Relaxed point defects in Mo3C2 (R-3c)

Each is one defect in a periodic cell, named by the atoms that it adds and removes. Nearby atoms may have rearranged, and its site needn't be the most stable one. Unless it was free, the lattice is the bulk crystal's, which may come from another functional.

One interstitial Ar atom (ArC32Mo48), relaxed in r2SCAN with the lattice free:
81
Lattice="5.1908 8.9913 0 5.191 -8.9915 -0.0001 0.0005 -29.9713 -10.1836" pbc="T T T"
C 5.209 -35.921 -10.066
C 2.554 -31.462 -10.066
C 5.211 -26.999 -10.066
Mo 5.792 -31.414 -9.199
Mo 8.822 -29.759 -9.199
Mo 3.55 -24.218 -9.198
Mo 3.43 -29.94 -8.923
Mo 6.159 -28.497 -8.902
Mo 3.455 -27.002 -8.923
Mo 8.63 -26.991 -8.909
Mo 0.84 -25.36 -8.903
Mo 6.043 -25.436 -8.909
Mo 8.683 -23.973 -8.909
Mo 5.974 -22.543 -8.903
Mo 6.089 -19.457 -8.923
C 5.236 -29.955 -7.722
C 7.785 -25.467 -7.728
C 2.564 -25.43 -7.722
C 5.173 -21.015 -7.723
C 5.143 -23.976 -7.568
Ar 2.592 -22.47 -7.645
C 2.624 -19.509 -7.568
C 7.785 -19.473 -7.563
C 5.206 -14.932 -7.568
Mo 4.221 -25.434 -6.388
Mo 6.95 -23.99 -6.368
Mo 6.887 -20.966 -6.382
Mo 4.348 -19.579 -6.388
Mo 9.527 -19.503 -6.382
Mo 1.733 -17.937 -6.367
Mo 6.941 -17.948 -6.381
Mo 4.291 -16.49 -6.367
Mo 4.405 -13.404 -6.388
Mo 4.586 -22.516 -6.092
Mo 1.639 -20.72 -6.091
Mo 6.748 -15.181 -6.092
C 5.171 -18.01 -5.225
C 2.634 -13.477 -5.224
C 5.168 -8.948 -5.224
C 7.785 -13.478 -5.107
C 2.594 -16.475 -5.005
C 5.249 -20.926 -4.929
C 7.795 -16.549 -4.928
C 5.12 -11.951 -4.928
Mo 3.437 -14.923 -3.854
Mo 8.708 -8.99 -3.855
Mo 6.019 -7.531 -3.854
Mo 5.978 -16.521 -3.816
Mo 6.073 -13.484 -3.813
Mo 3.415 -12.044 -3.804
Mo 8.636 -11.993 -3.812
Mo 0.83 -10.411 -3.804
Mo 6.052 -10.392 -3.815
Mo 3.537 -8.988 -3.804
Mo 3.455 -5.966 -3.813
Mo 6.133 -4.529 -3.816
C 5.163 -15.002 -2.667
C 2.594 -10.481 -2.683
C 7.776 -10.445 -2.667
C 5.225 -5.995 -2.667
C 5.216 -8.957 -2.44
C 2.594 -4.487 -2.424
C 7.794 -4.522 -2.44
C 5.154 0.019 -2.44
Mo 4.305 -10.475 -1.295
Mo 6.943 -9.036 -1.253
Mo 4.4 -7.437 -1.291
Mo 1.651 -5.979 -1.303
Mo 6.862 -5.978 -1.253
Mo 4.358 -4.557 -1.303
Mo 9.517 -4.576 -1.291
Mo 6.935 -2.975 -1.295
Mo 1.772 -2.924 -1.303
Mo 4.246 -1.447 -1.292
Mo 6.924 -0.01 -1.295
Mo 4.36 1.554 -1.253
C 5.13 -3.034 -0.179
C 7.775 1.581 -0.179
C 5.258 5.975 -0.179
C 2.594 1.508 -0.102
C 7.785 -1.489 0
